Relaxed structures from a DFT study of Co at the coincidence interface of Ru(0001) with Al-terminated α-Al2O3(0001)

They can include metastable forms and reference structures, such as a clean host or a free molecule. Learned potentials proposed many of the starting structures, and made any amorphous part.

A periodic cell (Al32CoO48Ru83, net moment 1.7 μB), relaxed in r2SCAN with the first 28 atoms held:
164
Lattice="8.113 4.684 0 -8.113 4.684 0 0 0 24.559" pbc="T T T"
O 1.325 0.843 20.121
O 0.068 3.117 20.121
O 2.665 3.068 20.121
O -2.732 3.185 20.121
O 5.381 3.185 20.121
O -1.391 5.41 20.121
O 6.722 5.41 20.121
O -3.988 5.459 20.121
O 1.325 5.527 20.121
O 4.125 5.459 20.121
O 0.068 7.801 20.121
O 2.665 7.752 20.121
Al -1.352 2.343 20.735
Al -5.408 4.685 20.735
Al 2.705 4.685 20.735
Al -1.352 7.027 20.735
Ru 0.008 1.559 23.191
Ru 2.704 1.57 23.191
Ru -4.048 3.901 23.191
Ru -1.353 3.912 23.191
Ru 1.346 3.899 23.191
Ru 4.064 3.901 23.191
Ru 6.76 3.912 23.191
Ru -2.71 6.241 23.191
Ru 0.008 6.243 23.191
Ru 5.403 6.241 23.191
Ru 2.704 6.254 23.191
Ru 1.346 8.583 23.191
Ru 0 0.001 0.694
Ru -4.056 2.344 0.694
Ru -1.353 2.343 0.666
Ru 1.352 2.345 0.698
Ru 4.056 2.344 0.696
Ru -5.409 4.685 0.664
Ru -2.705 4.686 0.701
Ru 0.001 4.685 0.692
Ru 2.703 4.685 0.662
Ru 5.409 4.686 0.701
Ru -1.353 7.027 0.665
Ru 1.353 7.027 0.702
Ru -0.002 1.562 2.817
Ru 2.701 1.564 2.817
Ru -4.059 3.903 2.82
Ru -1.354 3.905 2.817
Ru 1.347 3.904 2.829
Ru 4.053 3.903 2.817
Ru 6.758 3.905 2.82
Ru -2.709 6.246 2.82
Ru -0.002 6.245 2.818
Ru 2.701 6.247 2.818
Ru 5.405 6.247 2.821
Ru 1.348 8.587 2.821
Ru -4.059 2.344 4.957
Ru -1.355 2.344 4.967
Ru 1.349 2.343 4.965
Ru 4.053 2.345 4.965
Ru -5.412 4.685 4.959
Ru -2.709 4.686 4.964
Ru -0.006 4.687 4.958
Ru 2.702 4.687 4.959
Ru 5.407 4.686 4.965
Ru 8.109 4.685 4.956
Ru -1.356 7.029 4.958
Ru 1.349 7.028 4.973
Ru -0.006 1.557 7.096
Ru 2.703 1.563 7.096
Ru -6.768 3.907 7.109
Ru -4.062 3.902 7.104
Ru -1.359 3.905 7.098
Ru 1.345 3.907 7.101
Ru 4.054 3.902 7.096
Ru 6.758 3.908 7.104
Ru -2.712 6.248 7.106
Ru -0.006 6.248 7.097
Ru 5.401 6.249 7.109
Ru 2.704 6.25 7.096
Ru -1.348 2.348 9.237
Ru 1.349 2.365 9.213
Ru -5.415 4.685 9.237
Ru -2.715 4.687 9.232
Ru 0.001 4.683 9.221
Ru 2.684 4.675 9.214
Ru 5.406 4.689 9.235
Ru -1.359 7.033 9.233
Ru 1.349 7.021 9.236
Ru -4.06 2.346 9.253
Ru 4.046 2.348 9.251
Ru 8.108 4.685 9.254
Co 1.381 3.882 11.24
Ru -2.647 1.529 11.287
Ru 2.635 1.552 11.281
Ru 0.021 1.657 11.282
Ru -1.411 3.876 11.283
Ru 6.69 3.876 11.285
Ru -4.061 3.978 11.285
Ru 4.043 3.967 11.281
Ru -2.653 6.211 11.284
Ru 2.629 6.185 11.282
Ru 0.003 6.306 11.282
Ru 1.405 8.546 11.288
Al 0.041 4.658 13.224
Al 0 0.004 13.273
Al 4.05 2.346 13.281
Al 4.051 7.022 13.273
O 2.575 1.521 13.578
O 0.034 1.691 13.58
O 1.447 3.8 13.646
O -1.461 3.876 13.577
O 6.636 3.864 13.577
O -4.023 4.028 13.577
O 4.089 4.035 13.582
O -2.613 6.155 13.575
O 2.575 6.202 13.583
O 5.506 6.157 13.572
O 0.035 6.351 13.577
O 1.445 8.491 13.575
Al -1.349 2.347 14.567
Al -5.409 4.683 14.568
Al 2.702 4.679 14.58
Al -1.346 7.017 14.562
Al 1.353 2.353 14.842
Al -2.697 4.684 14.827
Al 5.411 4.682 14.832
Al 1.352 7.017 14.834
O -1.339 0.874 15.732
O -2.628 3.066 15.731
O -5.396 3.217 15.735
O -6.682 5.407 15.738
O -4.142 5.427 15.734
O 3.974 5.429 15.737
O -1.341 5.562 15.742
O -2.624 7.746 15.735
O -0.086 7.768 15.732
O -0.096 3.075 15.759
O 2.726 3.216 15.757
O 1.439 5.413 15.761
Al -4.053 2.342 16.693
Al 0.002 4.685 16.695
Al -4.052 7.025 16.697
Al 0.001 9.367 16.692
Al -1.345 2.345 17.185
Al -5.408 4.684 17.185
Al 2.705 4.683 17.191
Al -1.351 7.024 17.183
O 0.023 1.448 17.949
O -4.034 3.794 17.946
O 6.847 3.976 17.945
O 0.022 6.136 17.95
O -2.809 6.282 17.948
O 5.307 6.284 17.945
O 1.248 8.623 17.946
O 2.791 1.633 17.95
O 4.082 3.795 17.951
O 1.246 3.939 17.953
O -1.268 3.979 17.95
O 2.794 6.32 17.951
Al 1.353 2.342 19.021
Al -2.703 4.684 19.02
Al 5.41 4.685 19.02
Al 1.353 7.026 19.02
Al 0.001 0 19.275
Al -4.056 2.343 19.275
Al 4.057 2.343 19.277
Al 0.001 4.685 19.276

A periodic cell (Al32CoO48Ru83, net moment 2 μB), relaxed in r2SCAN with the first 28 atoms held:
164
Lattice="8.113 4.684 0 -8.113 4.684 0 0 0 24.559" pbc="T T T"
O 1.325 0.843 20.121
O 0.068 3.117 20.121
O 2.665 3.068 20.121
O -2.732 3.185 20.121
O 5.381 3.185 20.121
O -1.391 5.41 20.121
O 6.722 5.41 20.121
O -3.988 5.459 20.121
O 1.325 5.527 20.121
O 4.125 5.459 20.121
O 0.068 7.801 20.121
O 2.665 7.752 20.121
Al -1.352 2.343 20.735
Al -5.408 4.685 20.735
Al 2.705 4.685 20.735
Al -1.352 7.027 20.735
Ru 0.008 1.559 23.191
Ru 2.704 1.57 23.191
Ru -4.048 3.901 23.191
Ru -1.353 3.912 23.191
Ru 1.346 3.899 23.191
Ru 4.064 3.901 23.191
Ru 6.76 3.912 23.191
Ru -2.71 6.241 23.191
Ru 0.008 6.243 23.191
Ru 5.403 6.241 23.191
Ru 2.704 6.254 23.191
Ru 1.346 8.583 23.191
Ru 0.002 0.001 0.693
Ru -4.055 2.343 0.696
Ru -1.351 2.344 0.663
Ru 1.354 2.343 0.703
Ru 4.057 2.343 0.693
Ru -5.409 4.685 0.663
Ru -2.702 4.684 0.702
Ru 0.001 4.685 0.693
Ru 2.705 4.684 0.663
Ru 5.409 4.684 0.702
Ru -1.351 7.027 0.666
Ru 1.353 7.028 0.701
Ru -2.705 1.561 2.82
Ru 0 1.56 2.82
Ru 2.704 1.563 2.82
Ru -6.763 3.904 2.824
Ru -4.057 3.903 2.82
Ru -1.351 3.904 2.825
Ru 1.35 3.904 2.82
Ru 4.055 3.901 2.824
Ru 6.761 3.905 2.82
Ru -2.707 6.245 2.82
Ru 0.001 6.244 2.82
Ru 2.703 6.246 2.82
Ru -0.002 0.002 4.96
Ru -4.056 2.342 4.956
Ru -1.351 2.34 4.962
Ru 1.353 2.342 4.972
Ru -5.407 4.686 4.962
Ru -2.704 4.684 4.967
Ru 0.003 4.685 4.96
Ru 2.702 4.686 4.962
Ru 5.409 4.685 4.966
Ru -4.057 7.023 4.96
Ru -1.352 7.027 4.959
Ru 1.353 7.027 4.967
Ru 0.016 1.568 7.095
Ru 2.69 1.572 7.095
Ru -4.056 3.9 7.101
Ru -1.352 3.904 7.1
Ru 1.349 3.886 7.095
Ru 4.056 3.902 7.101
Ru 6.76 3.903 7.1
Ru -2.705 6.245 7.1
Ru 0 6.245 7.1
Ru 2.706 6.248 7.101
Ru 5.405 6.246 7.101
Ru 1.35 8.588 7.101
Ru 0.011 0.008 9.241
Ru -4.057 2.342 9.246
Ru -1.338 2.346 9.227
Co 1.353 2.343 9.223
Ru 4.043 2.348 9.242
Ru -5.419 4.696 9.228
Ru -2.705 4.685 9.229
Ru 0.002 4.669 9.241
Ru 2.701 4.671 9.228
Ru 5.409 4.686 9.229
Ru -1.352 7.027 9.231
Ru 1.353 7.026 9.229
Ru -2.643 1.528 11.278
Ru 2.636 1.546 11.26
Ru 0.021 1.629 11.258
Ru -1.411 3.872 11.28
Ru 1.4 3.853 11.259
Ru 6.702 3.874 11.278
Ru -4.058 3.974 11.278
Ru 4.059 3.971 11.279
Ru -2.649 6.209 11.277
Ru 2.645 6.21 11.279
Ru 0.005 6.31 11.277
Ru 1.409 8.552 11.279
Al -0.001 0.012 13.261
Al -4.056 2.343 13.272
Al 0.011 4.68 13.262
Al -4.065 7.02 13.261
O 2.573 1.528 13.594
O 0.037 1.694 13.595
O 1.448 3.807 13.595
O -1.474 3.871 13.579
O 6.638 3.87 13.579
O -4.025 4.032 13.58
O 4.09 4.027 13.579
O -2.613 6.156 13.579
O 2.578 6.209 13.58
O 5.505 6.155 13.58
O 0.033 6.37 13.579
O 1.442 8.499 13.579
Al -1.35 2.344 14.571
Al -5.41 4.685 14.571
Al 2.706 4.682 14.571
Al -1.352 7.027 14.566
Al 1.353 2.343 14.84
Al -2.704 4.686 14.832
Al 5.41 4.684 14.832
Al 1.351 7.026 14.832
O -1.341 0.877 15.741
O -2.628 3.067 15.736
O -0.091 3.085 15.747
O -5.397 3.218 15.736
O 2.717 3.222 15.747
O -6.681 5.406 15.747
O -4.144 5.426 15.741
O 1.431 5.409 15.741
O 3.97 5.428 15.736
O -1.34 5.562 15.738
O -2.625 7.75 15.738
O -0.089 7.769 15.738
Al 0 0 16.695
Al -4.056 2.343 16.694
Al 4.058 2.342 16.695
Al 0 4.686 16.695
Al -1.35 2.343 17.187
Al -5.409 4.686 17.187
Al 2.705 4.683 17.187
Al -1.352 7.027 17.185
O 0.022 1.451 17.95
O 2.79 1.636 17.95
O -4.035 3.794 17.947
O 4.08 3.795 17.949
O 1.246 3.941 17.95
O -1.268 3.978 17.949
O 6.846 3.977 17.948
O 0.021 6.136 17.948
O -2.809 6.283 17.948
O 2.79 6.319 17.947
O 5.303 6.283 17.947
O 1.247 8.623 17.949
Al 1.353 2.343 19.021
Al -2.704 4.685 19.021
Al 5.409 4.685 19.021
Al 1.353 7.027 19.021
Al 0.001 0.001 19.276
Al -4.056 2.343 19.276
Al 4.057 2.343 19.276
Al 0.001 4.685 19.276

A periodic cell (Al32CoO48Ru83, net moment 1.7 μB), relaxed in r2SCAN with the first 28 atoms held:
164
Lattice="8.113 4.684 0 -8.113 4.684 0 0 0 24.559" pbc="T T T"
O 1.325 0.843 20.121
O 0.068 3.117 20.121
O 2.665 3.068 20.121
O -2.732 3.185 20.121
O 5.381 3.185 20.121
O -1.391 5.41 20.121
O 6.722 5.41 20.121
O -3.988 5.459 20.121
O 1.325 5.527 20.121
O 4.125 5.459 20.121
O 0.068 7.801 20.121
O 2.665 7.752 20.121
Al -1.352 2.343 20.735
Al -5.408 4.685 20.735
Al 2.705 4.685 20.735
Al -1.352 7.027 20.735
Ru 0.008 1.559 23.191
Ru 2.704 1.57 23.191
Ru -4.048 3.901 23.191
Ru -1.353 3.912 23.191
Ru 1.346 3.899 23.191
Ru 4.064 3.901 23.191
Ru 6.76 3.912 23.191
Ru -2.71 6.241 23.191
Ru 0.008 6.243 23.191
Ru 5.403 6.241 23.191
Ru 2.704 6.254 23.191
Ru 1.346 8.583 23.191
Ru 0.001 0.001 0.693
Ru -4.055 2.344 0.693
Ru -1.351 2.343 0.665
Ru 1.353 2.343 0.699
Ru 4.058 2.343 0.696
Ru -5.407 4.684 0.665
Ru -2.703 4.685 0.699
Ru 0.001 4.685 0.693
Ru 2.704 4.684 0.665
Ru 5.41 4.685 0.699
Ru -1.351 7.028 0.665
Ru 1.353 7.027 0.702
Ru 0 1.56 2.819
Ru 2.703 1.562 2.82
Ru -6.763 3.904 2.82
Ru -4.055 3.901 2.824
Ru -1.352 3.905 2.82
Ru 1.349 3.902 2.824
Ru 4.057 3.903 2.82
Ru 6.76 3.906 2.825
Ru -2.706 6.244 2.82
Ru 0 6.243 2.82
Ru 2.705 6.247 2.82
Ru 5.406 6.245 2.82
Ru 0.002 0.002 4.961
Ru -1.352 2.343 4.966
Ru 1.352 2.34 4.969
Ru 4.056 2.342 4.957
Ru -5.408 4.685 4.962
Ru -2.701 4.686 4.969
Ru -0.003 4.685 4.961
Ru 2.704 4.684 4.961
Ru 5.406 4.687 4.969
Ru -1.352 7.027 4.962
Ru 1.352 7.027 4.964
Ru 4.057 7.023 4.961
Ru -2.69 1.573 7.096
Ru -0.018 1.568 7.095
Ru -6.762 3.904 7.1
Ru -4.058 3.902 7.1
Ru -1.351 3.885 7.095
Ru 1.35 3.905 7.101
Ru 4.054 3.9 7.101
Ru 6.761 3.903 7.1
Ru -5.406 6.246 7.101
Ru -2.707 6.248 7.101
Ru 0 6.245 7.1
Ru 2.703 6.245 7.1
Ru -0.012 0.01 9.241
Ru -4.044 2.347 9.241
Co -1.351 2.343 9.23
Ru 1.338 2.346 9.226
Ru 4.056 2.342 9.246
Ru -5.409 4.686 9.23
Ru -2.699 4.67 9.226
Ru -0.003 4.67 9.241
Ru 2.706 4.685 9.231
Ru 5.419 4.696 9.226
Ru -1.352 7.026 9.23
Ru 1.353 7.027 9.23
Ru -2.635 1.54 11.258
Ru 2.64 1.535 11.278
Ru -0.015 1.632 11.259
Ru -1.406 3.855 11.26
Ru 1.408 3.866 11.279
Ru 6.7 3.875 11.279
Ru -4.051 3.971 11.279
Ru 4.066 3.974 11.278
Ru -2.649 6.203 11.277
Ru 2.645 6.216 11.279
Ru 0.004 6.312 11.278
Ru 1.407 8.552 11.277
Al 0.002 0.011 13.261
Al -4.047 2.336 13.26
Al 4.057 2.343 13.271
Al -0.009 4.681 13.26
O 2.578 1.527 13.58
O 0.032 1.694 13.591
O 1.443 3.815 13.579
O -1.482 3.865 13.591
O 6.639 3.87 13.578
O -4.024 4.027 13.579
O 4.09 4.032 13.58
O -2.609 6.153 13.581
O 2.582 6.213 13.58
O 5.508 6.153 13.592
O 0.033 6.37 13.58
O 1.443 8.498 13.579
Al -1.351 2.343 14.577
Al -5.408 4.683 14.567
Al 2.704 4.686 14.568
Al -1.35 7.027 14.568
Al 1.35 2.343 14.834
Al -2.703 4.683 14.834
Al 5.41 4.687 14.834
Al 1.353 7.027 14.83
O -1.341 0.877 15.746
O -2.627 3.066 15.746
O -0.088 3.085 15.745
O -5.397 3.22 15.738
O 2.716 3.219 15.736
O -6.681 5.407 15.74
O -4.144 5.427 15.736
O 1.431 5.408 15.738
O 3.967 5.426 15.74
O -1.34 5.563 15.741
O -2.627 7.75 15.736
O -0.088 7.769 15.738
Al 0.001 0 16.695
Al -4.057 2.343 16.695
Al 4.057 2.343 16.693
Al 0.001 4.685 16.695
Al -1.352 2.343 17.19
Al -5.409 4.685 17.185
Al 2.705 4.685 17.185
Al -1.351 7.026 17.186
O 0.022 1.451 17.95
O 2.79 1.636 17.947
O -4.035 3.794 17.948
O 4.079 3.794 17.947
O 1.248 3.941 17.948
O -1.267 3.978 17.95
O 6.846 3.977 17.948
O 0.022 6.136 17.948
O -2.81 6.283 17.947
O 2.789 6.32 17.948
O 5.302 6.282 17.95
O 1.247 8.624 17.948
Al 1.353 2.343 19.021
Al -2.704 4.685 19.021
Al 5.409 4.684 19.021
Al 1.353 7.027 19.021
Al 0.001 0.001 19.276
Al -4.056 2.343 19.276
Al 4.057 2.343 19.276
Al 0.001 4.685 19.276

A periodic cell (Al32CoO48Ru83, net moment 2.6 μB), relaxed in r2SCAN with the first 28 atoms held:
164
Lattice="8.113 4.684 0 -8.113 4.684 0 0 0 24.559" pbc="T T T"
O 1.325 0.843 20.121
O 0.068 3.117 20.121
O 2.665 3.068 20.121
O -2.732 3.185 20.121
O 5.381 3.185 20.121
O -1.391 5.41 20.121
O 6.722 5.41 20.121
O -3.988 5.459 20.121
O 1.325 5.527 20.121
O 4.125 5.459 20.121
O 0.068 7.801 20.121
O 2.665 7.752 20.121
Al -1.352 2.343 20.735
Al -5.408 4.685 20.735
Al 2.705 4.685 20.735
Al -1.352 7.027 20.735
Ru 0.008 1.559 23.191
Ru 2.704 1.57 23.191
Ru -4.048 3.901 23.191
Ru -1.353 3.912 23.191
Ru 1.346 3.899 23.191
Ru 4.064 3.901 23.191
Ru 6.76 3.912 23.191
Ru -2.71 6.241 23.191
Ru 0.008 6.243 23.191
Ru 5.403 6.241 23.191
Ru 2.704 6.254 23.191
Ru 1.346 8.583 23.191
Ru 0.001 0.001 0.698
Ru -4.054 2.342 0.695
Ru -1.351 2.342 0.663
Ru 1.353 2.342 0.699
Ru 4.056 2.342 0.695
Ru -5.408 4.685 0.663
Ru -2.703 4.685 0.702
Ru 0.001 4.686 0.695
Ru 2.705 4.685 0.666
Ru 5.41 4.685 0.699
Ru -1.351 7.027 0.663
Ru 1.353 7.027 0.699
Ru 0 1.561 2.821
Ru 2.702 1.562 2.825
Ru -4.058 3.902 2.82
Ru -1.352 3.904 2.82
Ru 1.35 3.902 2.82
Ru 4.057 3.902 2.82
Ru 6.759 3.905 2.821
Ru -2.706 6.245 2.82
Ru 0 6.245 2.825
Ru 2.703 6.247 2.82
Ru 5.407 6.244 2.825
Ru 1.351 8.586 2.821
Ru 0 0 4.964
Ru -4.056 2.342 4.959
Ru -1.349 2.343 4.96
Ru 1.349 2.344 4.967
Ru 4.056 2.342 4.959
Ru -5.409 4.681 4.961
Ru -2.704 4.684 4.964
Ru 0 4.685 4.959
Ru 2.704 4.684 4.958
Ru 5.409 4.681 4.966
Ru -1.355 7.028 4.96
Ru 1.355 7.029 4.966
Ru 0 1.539 7.098
Ru -2.708 1.564 7.1
Ru 2.706 1.563 7.1
Ru -4.055 3.899 7.1
Ru -1.351 3.906 7.1
Ru 1.349 3.908 7.1
Ru 4.053 3.899 7.1
Ru 6.779 3.915 7.098
Ru -2.71 6.246 7.1
Ru -0.001 6.241 7.1
Ru 2.708 6.246 7.1
Ru 1.332 8.598 7.098
Ru -4.057 2.342 9.245
Ru -1.349 2.331 9.227
Ru 1.35 2.332 9.226
Ru 4.056 2.342 9.245
Ru -5.419 4.688 9.228
Ru -2.704 4.685 9.231
Ru 0 4.684 9.245
Ru 2.705 4.685 9.232
Ru 5.42 4.688 9.226
Ru -1.344 7.035 9.227
Ru 1.344 7.035 9.226
Co -0.001 0 9.253
Ru 2.639 1.529 11.279
Ru 0.003 1.637 11.272
Ru -1.41 3.87 11.278
Ru 1.406 3.864 11.278
Ru 6.694 3.869 11.272
Ru -4.056 3.97 11.278
Ru 4.064 3.971 11.278
Ru -2.647 6.212 11.278
Ru 2.642 6.22 11.278
Ru 5.47 6.206 11.278
Ru 0.004 6.319 11.278
Ru 1.416 8.547 11.272
Al 0.001 0.001 13.243
Al -4.056 2.343 13.272
Al 4.058 2.343 13.272
Al 0 4.684 13.272
O 2.578 1.526 13.58
O 0.034 1.683 13.589
O 1.446 3.811 13.583
O -1.478 3.867 13.582
O 6.64 3.873 13.589
O -4.025 4.032 13.582
O 4.09 4.032 13.582
O -2.609 6.155 13.582
O 2.577 6.211 13.582
O 5.503 6.154 13.58
O 0.032 6.374 13.58
O 1.441 8.498 13.589
Al -1.35 2.34 14.57
Al -5.411 4.684 14.57
Al 2.705 4.685 14.57
Al -1.351 7.029 14.57
Al 1.351 2.34 14.834
Al -2.704 4.685 14.834
Al 5.412 4.685 14.834
Al 1.351 7.029 14.834
O -1.343 0.88 15.745
O -2.627 3.065 15.738
O -0.088 3.086 15.74
O -5.396 3.219 15.74
O 2.716 3.219 15.739
O -6.68 5.408 15.745
O -4.145 5.428 15.738
O 1.429 5.408 15.739
O 3.969 5.428 15.739
O -1.34 5.561 15.738
O -2.627 7.749 15.74
O -0.089 7.766 15.745
Al 0.001 0.001 16.695
Al -4.056 2.343 16.695
Al 4.057 2.343 16.695
Al 0 4.684 16.695
Al -1.352 2.341 17.187
Al -5.409 4.686 17.187
Al 2.705 4.685 17.187
Al -1.35 7.027 17.187
O 0.022 1.452 17.949
O 2.79 1.636 17.949
O -4.035 3.794 17.948
O 4.079 3.794 17.948
O 1.247 3.94 17.948
O -1.267 3.977 17.948
O 6.846 3.978 17.949
O 0.022 6.135 17.949
O -2.809 6.283 17.948
O 2.789 6.32 17.948
O 5.302 6.283 17.949
O 1.246 8.624 17.949
Al 1.353 2.343 19.021
Al -2.704 4.685 19.021
Al 5.409 4.685 19.021
Al 1.353 7.027 19.021
Al 0.001 0.001 19.276
Al -4.056 2.343 19.276
Al 4.057 2.343 19.276
Al 0.001 4.685 19.276
